Relaxed structures from a DFT study of the reaction AsH2* → AsH* + H* (decomposition of an adsorbed fragment; the group's H moves to a surface Si atom that is two bonds from its site, and its As atom bonds to a surface Si atom that is two bonds from its site) at the two atoms of one dimer (Si-AsH2 and Si-H) on otherwise clean Si(001)-2×1

They can include metastable forms and reference structures, such as a clean host or a free molecule. Learned potentials proposed many of the starting structures, and made any amorphous part.

A slab (AsH35Si112), relaxed in r2SCAN+rVV10 with the first 64 atoms held:
148
Lattice="15.3748 0 0 0 15.3748 0 0 0 25" pbc="T T F"
H 1.922 0.789 6
H 5.766 0.789 6
H 9.609 0.789 6
H 13.453 0.789 6
H 1.922 3.055 6
H 5.766 3.055 6
H 9.609 3.055 6
H 13.453 3.055 6
H 1.922 4.633 6
H 5.766 4.633 6
H 9.609 4.633 6
H 13.453 4.633 6
H 1.922 6.899 6
H 5.766 6.899 6
H 9.609 6.899 6
H 13.453 6.899 6
H 1.922 8.476 6
H 5.766 8.476 6
H 9.609 8.476 6
H 13.453 8.476 6
H 1.922 10.742 6
H 5.766 10.742 6
H 9.609 10.742 6
H 13.453 10.742 6
H 1.922 12.32 6
H 5.766 12.32 6
H 9.609 12.32 6
H 13.453 12.32 6
H 1.922 14.586 6
H 5.766 14.586 6
H 9.609 14.586 6
H 13.453 14.586 6
Si 1.922 1.922 6.968
Si 5.766 1.922 6.968
Si 9.609 1.922 6.968
Si 13.453 1.922 6.968
Si 1.922 5.766 6.968
Si 5.766 5.766 6.968
Si 9.609 5.766 6.968
Si 13.453 5.766 6.968
Si 1.922 9.609 6.968
Si 5.766 9.609 6.968
Si 9.609 9.609 6.968
Si 13.453 9.609 6.968
Si 1.922 13.453 6.968
Si 5.766 13.453 6.968
Si 9.609 13.453 6.968
Si 13.453 13.453 6.968
Si 0 1.922 8.327
Si 3.844 1.922 8.327
Si 7.687 1.922 8.327
Si 11.531 1.922 8.327
Si 0 5.766 8.327
Si 3.844 5.766 8.327
Si 7.687 5.766 8.327
Si 11.531 5.766 8.327
Si 0 9.609 8.327
Si 3.844 9.609 8.327
Si 7.687 9.609 8.327
Si 11.531 9.609 8.327
Si 0 13.453 8.327
Si 3.844 13.453 8.327
Si 7.687 13.453 8.327
Si 11.531 13.453 8.327
Si 3.862 0 9.689
Si 7.623 0 9.683
Si 11.545 0 9.685
Si 15.311 0 9.681
Si 3.905 3.842 9.68
Si 7.672 3.842 9.687
Si 11.589 3.844 9.686
Si 15.356 3.844 9.685
Si 3.859 7.687 9.685
Si 7.628 7.687 9.678
Si 11.558 7.687 9.678
Si 15.311 7.687 9.682
Si 3.905 11.533 9.68
Si 7.672 11.533 9.687
Si 11.589 11.53 9.686
Si 15.355 11.531 9.686
Si 1.89 0 10.941
Si 9.576 0 10.943
Si 1.952 3.843 10.939
Si 1.89 7.687 10.942
Si 9.588 7.687 10.924
Si 1.952 11.531 10.94
Si 9.635 3.846 10.954
Si 9.636 11.528 10.953
Si 5.74 0 11.149
Si 13.424 -0.001 11.139
Si 5.791 3.835 11.137
Si 13.479 3.847 11.142
Si 5.741 7.687 11.135
Si 13.43 7.687 11.143
Si 5.791 11.54 11.137
Si 13.478 11.527 11.143
Si 1.921 1.923 12.268
Si 9.61 1.919 12.277
Si 1.921 5.764 12.268
Si 9.646 5.778 12.256
Si 1.92 9.611 12.268
Si 9.643 9.597 12.255
Si 1.923 13.453 12.268
Si 9.612 13.456 12.276
Si 13.455 1.922 12.545
Si 5.755 5.76 12.535
Si 5.753 9.614 12.535
Si 13.456 13.452 12.546
Si 5.77 1.921 12.562
Si 13.446 5.765 12.553
Si 13.444 9.608 12.554
Si 5.77 13.454 12.561
Si 7.801 5.805 13.749
Si 7.798 9.571 13.749
Si 0.104 1.816 13.803
Si 7.8 1.804 13.823
Si 3.734 2.028 13.806
Si 11.433 2.023 13.805
Si 3.736 5.654 13.804
Si 11.412 5.715 13.798
Si 0.102 5.87 13.8
Si 0.101 9.502 13.801
Si 3.735 9.721 13.805
Si 11.409 9.657 13.798
Si 3.736 13.347 13.808
Si 11.434 13.351 13.806
Si 0.106 13.558 13.801
Si 7.8 13.572 13.82
Si 2.84 0 14.537
Si 10.554 0 14.55
Si 0.989 3.845 14.538
Si 8.73 3.814 14.54
Si 2.855 7.687 14.534
Si 0.989 11.529 14.538
Si 8.726 11.561 14.535
Si 8.46 7.689 15.009
Si 10.865 7.685 14.979
Si 10.943 3.862 15.229
Si 10.938 11.51 15.226
Si 0.616 -0.001 15.262
Si 8.329 -0.001 15.284
Si 3.214 3.842 15.267
Si 0.633 7.686 15.254
Si 3.213 11.532 15.268
H 11.362 7.687 16.388
H 6.178 7.957 16.731
As 7.561 7.537 17.211
H 7.937 8.975 17.529

A slab (AsH35Si112), relaxed in r2SCAN+rVV10 with the first 64 atoms held:
148
Lattice="15.3748 0 0 0 15.3748 0 0 0 25" pbc="T T F"
H 1.922 0.789 6
H 5.766 0.789 6
H 9.609 0.789 6
H 13.453 0.789 6
H 1.922 3.055 6
H 5.766 3.055 6
H 9.609 3.055 6
H 13.453 3.055 6
H 1.922 4.633 6
H 5.766 4.633 6
H 9.609 4.633 6
H 13.453 4.633 6
H 1.922 6.899 6
H 5.766 6.899 6
H 9.609 6.899 6
H 13.453 6.899 6
H 1.922 8.476 6
H 5.766 8.476 6
H 9.609 8.476 6
H 13.453 8.476 6
H 1.922 10.742 6
H 5.766 10.742 6
H 9.609 10.742 6
H 13.453 10.742 6
H 1.922 12.32 6
H 5.766 12.32 6
H 9.609 12.32 6
H 13.453 12.32 6
H 1.922 14.586 6
H 5.766 14.586 6
H 9.609 14.586 6
H 13.453 14.586 6
Si 1.922 1.922 6.968
Si 5.766 1.922 6.968
Si 9.609 1.922 6.968
Si 13.453 1.922 6.968
Si 1.922 5.766 6.968
Si 5.766 5.766 6.968
Si 9.609 5.766 6.968
Si 13.453 5.766 6.968
Si 1.922 9.609 6.968
Si 5.766 9.609 6.968
Si 9.609 9.609 6.968
Si 13.453 9.609 6.968
Si 1.922 13.453 6.968
Si 5.766 13.453 6.968
Si 9.609 13.453 6.968
Si 13.453 13.453 6.968
Si 0 1.922 8.327
Si 3.844 1.922 8.327
Si 7.687 1.922 8.327
Si 11.531 1.922 8.327
Si 0 5.766 8.327
Si 3.844 5.766 8.327
Si 7.687 5.766 8.327
Si 11.531 5.766 8.327
Si 0 9.609 8.327
Si 3.844 9.609 8.327
Si 7.687 9.609 8.327
Si 11.531 9.609 8.327
Si 0 13.453 8.327
Si 3.844 13.453 8.327
Si 7.687 13.453 8.327
Si 11.531 13.453 8.327
Si 3.907 0 9.681
Si 7.673 0 9.686
Si 11.594 0 9.683
Si 15.356 0 9.688
Si 3.863 3.843 9.686
Si 7.63 3.844 9.688
Si 11.546 3.842 9.685
Si 15.314 3.842 9.68
Si 3.906 7.687 9.681
Si 7.661 7.687 9.679
Si 11.59 7.688 9.678
Si 15.359 7.687 9.685
Si 3.863 11.531 9.685
Si 7.63 11.53 9.688
Si 11.546 11.533 9.685
Si 15.313 11.532 9.68
Si 1.953 0 10.941
Si 9.642 0 10.944
Si 1.893 3.844 10.94
Si 1.953 7.688 10.941
Si 9.63 7.689 10.924
Si 1.892 11.531 10.938
Si 9.586 3.846 10.955
Si 9.586 11.527 10.955
Si 5.793 0 11.141
Si 13.478 0 11.147
Si 5.74 3.846 11.144
Si 13.427 3.836 11.135
Si 5.787 7.688 11.142
Si 13.475 7.688 11.135
Si 5.739 11.529 11.143
Si 13.426 11.538 11.135
Si 1.92 1.922 12.267
Si 9.607 1.919 12.278
Si 1.923 5.766 12.268
Si 9.58 5.779 12.255
Si 1.922 9.611 12.268
Si 9.577 9.596 12.259
Si 1.918 13.452 12.267
Si 9.607 13.455 12.276
Si 5.761 1.921 12.549
Si 13.461 5.76 12.535
Si 13.461 9.614 12.535
Si 5.761 13.454 12.549
Si 13.447 1.922 12.557
Si 5.772 5.766 12.553
Si 5.77 9.61 12.552
Si 13.448 13.452 12.558
Si 3.734 1.816 13.803
Si 11.421 1.805 13.82
Si 0.105 2.026 13.804
Si 7.785 2.021 13.809
Si 0.106 5.655 13.801
Si 7.81 5.718 13.786
Si 11.42 5.804 13.758
Si 3.741 5.873 13.802
Si 3.74 9.504 13.8
Si 11.42 9.57 13.76
Si 0.105 9.721 13.802
Si 7.805 9.656 13.79
Si 0.105 13.342 13.805
Si 7.785 13.353 13.807
Si 3.733 13.559 13.803
Si 11.42 13.569 13.819
Si 2.853 3.846 14.538
Si 10.489 3.812 14.537
Si 0.983 7.688 14.533
Si 2.847 11.53 14.537
Si 10.488 11.561 14.537
Si 0.987 15.372 14.54
Si 8.672 0 14.554
Si 8.325 7.687 14.985
Si 10.729 7.686 15.006
Si 8.277 3.867 15.223
Si 8.276 11.508 15.222
Si 3.212 0 15.259
Si 10.899 -0.001 15.279
Si 0.628 3.842 15.259
Si 3.207 7.689 15.253
Si 0.622 11.53 15.271
H 11.3 7.687 16.384
H 6.071 7.612 16.721
As 7.511 7.547 17.22
H 7.57 9.06 17.385

A slab (AsH35Si112), relaxed in r2SCAN+rVV10 with the first 64 atoms held:
148
Lattice="15.3748 0 0 0 15.3748 0 0 0 25" pbc="T T F"
H 1.922 0.789 6
H 5.766 0.789 6
H 9.609 0.789 6
H 13.453 0.789 6
H 1.922 3.055 6
H 5.766 3.055 6
H 9.609 3.055 6
H 13.453 3.055 6
H 1.922 4.633 6
H 5.766 4.633 6
H 9.609 4.633 6
H 13.453 4.633 6
H 1.922 6.899 6
H 5.766 6.899 6
H 9.609 6.899 6
H 13.453 6.899 6
H 1.922 8.476 6
H 5.766 8.476 6
H 9.609 8.476 6
H 13.453 8.476 6
H 1.922 10.742 6
H 5.766 10.742 6
H 9.609 10.742 6
H 13.453 10.742 6
H 1.922 12.32 6
H 5.766 12.32 6
H 9.609 12.32 6
H 13.453 12.32 6
H 1.922 14.586 6
H 5.766 14.586 6
H 9.609 14.586 6
H 13.453 14.586 6
Si 1.922 1.922 6.968
Si 5.766 1.922 6.968
Si 9.609 1.922 6.968
Si 13.453 1.922 6.968
Si 1.922 5.766 6.968
Si 5.766 5.766 6.968
Si 9.609 5.766 6.968
Si 13.453 5.766 6.968
Si 1.922 9.609 6.968
Si 5.766 9.609 6.968
Si 9.609 9.609 6.968
Si 13.453 9.609 6.968
Si 1.922 13.453 6.968
Si 5.766 13.453 6.968
Si 9.609 13.453 6.968
Si 13.453 13.453 6.968
Si 0 1.922 8.327
Si 3.844 1.922 8.327
Si 7.687 1.922 8.327
Si 11.531 1.922 8.327
Si 0 5.766 8.327
Si 3.844 5.766 8.327
Si 7.687 5.766 8.327
Si 11.531 5.766 8.327
Si 0 9.609 8.327
Si 3.844 9.609 8.327
Si 7.687 9.609 8.327
Si 11.531 9.609 8.327
Si 0 13.453 8.327
Si 3.844 13.453 8.327
Si 7.687 13.453 8.327
Si 11.531 13.453 8.327
Si 3.908 0 9.681
Si 7.674 0 9.686
Si 11.595 0 9.683
Si 15.357 0 9.688
Si 3.864 3.843 9.686
Si 7.631 3.844 9.688
Si 11.547 3.842 9.686
Si 15.314 3.842 9.68
Si 3.907 7.687 9.681
Si 7.661 7.687 9.678
Si 11.59 7.687 9.678
Si 15.359 7.687 9.686
Si 3.864 11.531 9.685
Si 7.631 11.53 9.687
Si 11.547 11.533 9.685
Si 15.314 11.533 9.68
Si 1.953 0 10.94
Si 9.643 -0.001 10.944
Si 1.893 3.844 10.939
Si 1.953 7.687 10.941
Si 9.631 7.688 10.924
Si 1.892 11.531 10.94
Si 9.586 3.845 10.955
Si 9.586 11.527 10.955
Si 5.794 0 11.14
Si 13.479 0 11.146
Si 5.74 3.846 11.144
Si 13.427 3.836 11.135
Si 5.787 7.688 11.142
Si 13.476 7.687 11.136
Si 5.74 11.529 11.143
Si 13.426 11.538 11.135
Si 1.921 1.922 12.267
Si 9.609 1.917 12.279
Si 1.924 5.765 12.268
Si 9.58 5.779 12.254
Si 1.923 9.61 12.269
Si 9.577 9.596 12.258
Si 1.921 13.452 12.267
Si 9.609 13.455 12.276
Si 5.763 1.921 12.549
Si 13.463 5.76 12.536
Si 13.461 9.614 12.535
Si 5.763 13.454 12.549
Si 13.448 1.922 12.557
Si 5.772 5.766 12.552
Si 5.771 9.61 12.551
Si 13.448 13.453 12.557
Si 3.735 1.817 13.803
Si 11.422 1.803 13.821
Si 0.106 2.028 13.803
Si 7.786 2.021 13.809
Si 0.107 5.653 13.802
Si 7.811 5.719 13.786
Si 11.42 5.804 13.758
Si 3.742 5.873 13.802
Si 3.741 9.504 13.801
Si 11.419 9.569 13.759
Si 0.105 9.719 13.801
Si 7.805 9.657 13.79
Si 0.106 13.345 13.804
Si 7.787 13.354 13.806
Si 3.735 13.562 13.803
Si 11.421 13.57 13.819
Si 0.991 -0.001 14.537
Si 2.853 3.847 14.538
Si 10.492 3.811 14.538
Si 0.984 7.686 14.531
Si 2.854 11.531 14.537
Si 10.49 11.562 14.537
Si 8.676 0.001 14.552
Si 8.324 7.687 14.985
Si 10.729 7.687 15.005
Si 8.279 3.867 15.221
Si 8.278 11.509 15.222
Si 3.215 0.002 15.262
Si 10.902 -0.001 15.284
Si 0.628 3.842 15.266
Si 3.208 7.689 15.254
Si 0.629 11.531 15.264
H 11.3 7.687 16.383
H 6.061 7.565 16.705
As 7.498 7.542 17.216
H 7.514 9.057 17.371

A slab (AsH35Si112), relaxed in r2SCAN+rVV10 with the first 64 atoms held:
148
Lattice="15.3748 0 0 0 15.3748 0 0 0 25" pbc="T T F"
H 1.922 0.789 6
H 5.766 0.789 6
H 9.609 0.789 6
H 13.453 0.789 6
H 1.922 3.055 6
H 5.766 3.055 6
H 9.609 3.055 6
H 13.453 3.055 6
H 1.922 4.633 6
H 5.766 4.633 6
H 9.609 4.633 6
H 13.453 4.633 6
H 1.922 6.899 6
H 5.766 6.899 6
H 9.609 6.899 6
H 13.453 6.899 6
H 1.922 8.476 6
H 5.766 8.476 6
H 9.609 8.476 6
H 13.453 8.476 6
H 1.922 10.742 6
H 5.766 10.742 6
H 9.609 10.742 6
H 13.453 10.742 6
H 1.922 12.32 6
H 5.766 12.32 6
H 9.609 12.32 6
H 13.453 12.32 6
H 1.922 14.586 6
H 5.766 14.586 6
H 9.609 14.586 6
H 13.453 14.586 6
Si 1.922 1.922 6.968
Si 5.766 1.922 6.968
Si 9.609 1.922 6.968
Si 13.453 1.922 6.968
Si 1.922 5.766 6.968
Si 5.766 5.766 6.968
Si 9.609 5.766 6.968
Si 13.453 5.766 6.968
Si 1.922 9.609 6.968
Si 5.766 9.609 6.968
Si 9.609 9.609 6.968
Si 13.453 9.609 6.968
Si 1.922 13.453 6.968
Si 5.766 13.453 6.968
Si 9.609 13.453 6.968
Si 13.453 13.453 6.968
Si 0 1.922 8.327
Si 3.844 1.922 8.327
Si 7.687 1.922 8.327
Si 11.531 1.922 8.327
Si 0 5.766 8.327
Si 3.844 5.766 8.327
Si 7.687 5.766 8.327
Si 11.531 5.766 8.327
Si 0 9.609 8.327
Si 3.844 9.609 8.327
Si 7.687 9.609 8.327
Si 11.531 9.609 8.327
Si 0 13.453 8.327
Si 3.844 13.453 8.327
Si 7.687 13.453 8.327
Si 11.531 13.453 8.327
Si 3.903 0.001 9.684
Si 7.667 0.009 9.699
Si 11.544 0.01 9.721
Si 3.87 3.835 9.674
Si 7.642 3.837 9.678
Si 11.587 3.829 9.655
Si 15.339 3.84 9.668
Si 3.887 7.695 9.661
Si 7.655 7.69 9.666
Si 11.598 7.703 9.67
Si 15.357 7.691 9.683
Si 3.877 11.528 9.701
Si 7.649 11.531 9.708
Si 11.536 11.523 9.704
Si 15.313 11.53 9.682
Si 15.344 15.373 9.691
Si 1.91 3.842 10.938
Si 9.632 3.803 10.893
Si 1.949 7.692 10.939
Si 9.632 7.759 10.899
Si 1.893 11.531 10.941
Si 1.945 15.368 10.939
Si 9.591 0.022 11.041
Si 9.59 11.521 11.016
Si 5.743 3.814 11.124
Si 13.458 3.834 11.107
Si 5.762 7.716 11.095
Si 13.48 7.708 11.134
Si 13.429 11.522 11.141
Si 5.762 11.528 11.174
Si 5.784 15.37 11.151
Si 13.456 15.354 11.151
Si 9.696 5.775 12.062
Si 1.923 1.919 12.26
Si 1.944 5.766 12.26
Si 1.91 9.61 12.271
Si 1.916 13.451 12.273
Si 9.537 2.001 12.385
Si 5.72 5.776 12.437
Si 9.568 9.582 12.353
Si 9.576 13.451 12.351
Si 13.493 1.923 12.524
Si 13.52 5.757 12.489
Si 5.765 1.915 12.576
Si 5.773 9.585 12.574
Si 13.423 9.611 12.569
Si 13.437 13.433 12.567
Si 5.778 13.459 12.579
Si 7.845 5.776 13.41
Si 11.47 5.808 13.648
Si 3.728 1.804 13.8
Si 11.5 1.877 13.829
Si 0.124 2.031 13.803
Si 0.135 5.657 13.79
Si 3.76 5.876 13.798
Si 3.731 9.498 13.795
Si 11.386 9.64 13.825
Si 0.091 9.718 13.806
Si 0.098 13.332 13.808
Si 11.423 13.294 13.846
Si 3.734 13.56 13.804
Si 7.733 1.914 13.938
Si 7.761 9.536 13.909
Si 7.788 13.476 13.858
Si 2.867 3.845 14.524
Si 10.597 3.862 14.535
Si 0.996 7.694 14.531
Si 2.856 11.528 14.539
Si 0.981 15.362 14.537
Si 10.486 15.299 14.586
Si 8.27 4.06 14.932
Si 8.4 7.437 14.936
Si 10.792 7.641 14.956
Si 8.415 11.513 15.053
Si 10.834 11.473 15.218
Si 8.268 15.37 15.226
Si 0.643 3.849 15.261
Si 3.222 7.687 15.259
Si 0.632 11.524 15.267
Si 3.201 15.37 15.263
H 6.35 5.774 16.287
H 11.322 7.521 16.347
H 7.817 11.534 16.422
As 7.817 5.77 16.72

A slab (AsH35Si112), relaxed in r2SCAN+rVV10 with the first 64 atoms held:
148
Lattice="15.3748 0 0 0 15.3748 0 0 0 25" pbc="T T F"
H 1.922 0.789 6
H 5.766 0.789 6
H 9.609 0.789 6
H 13.453 0.789 6
H 1.922 3.055 6
H 5.766 3.055 6
H 9.609 3.055 6
H 13.453 3.055 6
H 1.922 4.633 6
H 5.766 4.633 6
H 9.609 4.633 6
H 13.453 4.633 6
H 1.922 6.899 6
H 5.766 6.899 6
H 9.609 6.899 6
H 13.453 6.899 6
H 1.922 8.476 6
H 5.766 8.476 6
H 9.609 8.476 6
H 13.453 8.476 6
H 1.922 10.742 6
H 5.766 10.742 6
H 9.609 10.742 6
H 13.453 10.742 6
H 1.922 12.32 6
H 5.766 12.32 6
H 9.609 12.32 6
H 13.453 12.32 6
H 1.922 14.586 6
H 5.766 14.586 6
H 9.609 14.586 6
H 13.453 14.586 6
Si 1.922 1.922 6.968
Si 5.766 1.922 6.968
Si 9.609 1.922 6.968
Si 13.453 1.922 6.968
Si 1.922 5.766 6.968
Si 5.766 5.766 6.968
Si 9.609 5.766 6.968
Si 13.453 5.766 6.968
Si 1.922 9.609 6.968
Si 5.766 9.609 6.968
Si 9.609 9.609 6.968
Si 13.453 9.609 6.968
Si 1.922 13.453 6.968
Si 5.766 13.453 6.968
Si 9.609 13.453 6.968
Si 13.453 13.453 6.968
Si 0 1.922 8.327
Si 3.844 1.922 8.327
Si 7.687 1.922 8.327
Si 11.531 1.922 8.327
Si 0 5.766 8.327
Si 3.844 5.766 8.327
Si 7.687 5.766 8.327
Si 11.531 5.766 8.327
Si 0 9.609 8.327
Si 3.844 9.609 8.327
Si 7.687 9.609 8.327
Si 11.531 9.609 8.327
Si 0 13.453 8.327
Si 3.844 13.453 8.327
Si 7.687 13.453 8.327
Si 11.531 13.453 8.327
Si 3.899 0.003 9.685
Si 7.656 0.003 9.694
Si 11.539 0.008 9.718
Si 15.339 0.001 9.691
Si 3.872 3.835 9.679
Si 7.651 3.838 9.684
Si 11.589 3.83 9.656
Si 15.336 3.841 9.672
Si 3.889 7.695 9.662
Si 7.661 7.693 9.671
Si 11.597 7.704 9.671
Si 15.356 7.69 9.685
Si 3.875 11.529 9.698
Si 7.641 11.528 9.7
Si 11.535 11.521 9.698
Si 15.314 11.53 9.679
Si 1.94 0 10.94
Si 1.908 3.844 10.939
Si 9.642 3.8 10.902
Si 1.95 7.689 10.939
Si 9.637 7.736 10.908
Si 1.893 11.532 10.939
Si 9.578 0.023 11.026
Si 9.582 11.501 10.998
Si 13.449 0.003 11.15
Si 5.749 3.817 11.128
Si 13.457 3.841 11.117
Si 5.765 7.708 11.097
Si 13.478 7.695 11.136
Si 13.428 11.525 11.133
Si 5.78 0.008 11.153
Si 5.758 11.528 11.17
Si 9.73 5.765 12.086
Si 1.918 1.923 12.265
Si 1.948 5.766 12.265
Si 1.911 9.611 12.266
Si 9.556 9.574 12.348
Si 9.557 13.436 12.304
Si 1.914 13.453 12.268
Si 9.545 1.975 12.367
Si 5.74 5.775 12.449
Si 13.461 1.937 12.547
Si 13.498 5.758 12.515
Si 13.453 13.445 12.543
Si 5.777 1.924 12.589
Si 5.763 9.583 12.568
Si 13.442 9.611 12.555
Si 5.764 13.465 12.566
Si 7.872 5.767 13.415
Si 11.451 5.77 13.692
Si 3.731 1.81 13.799
Si 0.109 2.04 13.804
Si 11.439 1.99 13.818
Si 0.13 5.656 13.79
Si 3.769 5.875 13.799
Si 3.726 9.498 13.797
Si 11.405 9.586 13.805
Si 0.098 9.718 13.805
Si 0.099 13.342 13.804
Si 11.421 13.403 13.787
Si 7.78 13.495 13.836
Si 3.728 13.564 13.802
Si 7.762 1.963 13.945
Si 7.748 9.513 13.906
Si 0.977 0.001 14.534
Si 2.869 3.848 14.529
Si 0.995 7.689 14.532
Si 2.851 11.531 14.537
Si 10.481 0.013 14.573
Si 10.733 3.924 14.923
Si 8.348 4.089 14.954
Si 8.398 7.43 14.952
Si 10.795 7.626 14.97
Si 8.333 11.519 15.031
Si 10.732 11.505 14.972
Si 8.275 0.009 15.207
Si 3.198 0.001 15.261
Si 0.645 3.853 15.262
Si 3.22 7.686 15.259
Si 0.627 11.529 15.263
H 6.299 5.797 16.215
H 11.332 7.565 16.361
H 7.852 11.546 16.442
As 7.743 5.776 16.718

A slab (AsH35Si112), relaxed in r2SCAN+rVV10 with the first 64 atoms held:
148
Lattice="15.3748 0 0 0 15.3748 0 0 0 25" pbc="T T F"
H 1.922 0.789 6
H 5.766 0.789 6
H 9.609 0.789 6
H 13.453 0.789 6
H 1.922 3.055 6
H 5.766 3.055 6
H 9.609 3.055 6
H 13.453 3.055 6
H 1.922 4.633 6
H 5.766 4.633 6
H 9.609 4.633 6
H 13.453 4.633 6
H 1.922 6.899 6
H 5.766 6.899 6
H 9.609 6.899 6
H 13.453 6.899 6
H 1.922 8.476 6
H 5.766 8.476 6
H 9.609 8.476 6
H 13.453 8.476 6
H 1.922 10.742 6
H 5.766 10.742 6
H 9.609 10.742 6
H 13.453 10.742 6
H 1.922 12.32 6
H 5.766 12.32 6
H 9.609 12.32 6
H 13.453 12.32 6
H 1.922 14.586 6
H 5.766 14.586 6
H 9.609 14.586 6
H 13.453 14.586 6
Si 1.922 1.922 6.968
Si 5.766 1.922 6.968
Si 9.609 1.922 6.968
Si 13.453 1.922 6.968
Si 1.922 5.766 6.968
Si 5.766 5.766 6.968
Si 9.609 5.766 6.968
Si 13.453 5.766 6.968
Si 1.922 9.609 6.968
Si 5.766 9.609 6.968
Si 9.609 9.609 6.968
Si 13.453 9.609 6.968
Si 1.922 13.453 6.968
Si 5.766 13.453 6.968
Si 9.609 13.453 6.968
Si 13.453 13.453 6.968
Si 0 1.922 8.327
Si 3.844 1.922 8.327
Si 7.687 1.922 8.327
Si 11.531 1.922 8.327
Si 0 5.766 8.327
Si 3.844 5.766 8.327
Si 7.687 5.766 8.327
Si 11.531 5.766 8.327
Si 0 9.609 8.327
Si 3.844 9.609 8.327
Si 7.687 9.609 8.327
Si 11.531 9.609 8.327
Si 0 13.453 8.327
Si 3.844 13.453 8.327
Si 7.687 13.453 8.327
Si 11.531 13.453 8.327
Si 3.894 0.006 9.683
Si 7.652 0 9.697
Si 11.534 0.003 9.727
Si 15.333 0.005 9.691
Si 3.872 3.836 9.682
Si 7.658 3.834 9.691
Si 11.594 3.828 9.659
Si 15.334 3.842 9.675
Si 3.885 7.693 9.66
Si 7.66 7.694 9.67
Si 11.604 7.707 9.671
Si 15.354 7.688 9.686
Si 3.871 11.529 9.693
Si 7.636 11.528 9.693
Si 11.543 11.524 9.693
Si 15.318 11.53 9.675
Si 1.935 0.006 10.938
Si 1.906 3.845 10.942
Si 9.651 3.783 10.91
Si 1.949 7.685 10.939
Si 9.637 7.712 10.9
Si 1.894 11.532 10.938
Si 9.564 0.025 11.04
Si 9.581 11.498 10.98
Si 5.774 0.028 11.149
Si 5.751 3.82 11.128
Si 13.461 3.846 11.125
Si 5.763 7.693 11.091
Si 13.479 7.684 11.143
Si 13.435 11.527 11.13
Si 13.448 0.024 11.156
Si 5.754 11.53 11.16
Si 9.757 5.753 12.088
Si 1.919 1.924 12.271
Si 1.947 5.767 12.272
Si 1.912 9.609 12.262
Si 9.587 9.575 12.325
Si 9.591 13.41 12.315
Si 1.912 13.457 12.26
Si 9.569 1.957 12.397
Si 5.755 5.77 12.461
Si 13.468 5.757 12.537
Si 5.738 9.581 12.542
Si 13.455 9.61 12.544
Si 5.729 13.475 12.542
Si 13.474 13.456 12.527
Si 5.789 1.938 12.6
Si 13.44 1.952 12.569
Si 7.898 5.748 13.412
Si 11.425 5.692 13.733
Si 3.735 1.817 13.799
Si 0.103 2.05 13.807
Si 0.119 5.657 13.791
Si 3.775 5.875 13.801
Si 3.72 9.493 13.799
Si 11.422 9.584 13.794
Si 0.104 9.714 13.802
Si 0.108 13.352 13.8
Si 11.457 13.454 13.778
Si 3.714 13.575 13.804
Si 7.72 13.583 13.84
Si 11.442 2.119 13.88
Si 7.724 9.453 13.861
Si 7.777 2.032 13.951
Si 0.977 0.016 14.536
Si 2.871 3.852 14.534
Si 0.995 7.682 14.533
Si 2.854 11.532 14.532
Si 10.569 0.095 14.56
Si 8.461 11.537 14.62
Si 8.433 7.41 14.948
Si 8.493 4.118 14.971
Si 10.826 7.614 14.954
Si 10.826 11.534 14.984
Si 8.338 0.065 15.184
Si 3.199 0.012 15.266
Si 0.648 3.859 15.264
Si 10.9 3.965 15.272
Si 3.222 7.682 15.263
Si 0.631 11.533 15.254
H 6.305 5.792 16.134
H 11.345 7.591 16.353
H 11.173 11.529 16.433
As 7.724 5.786 16.708
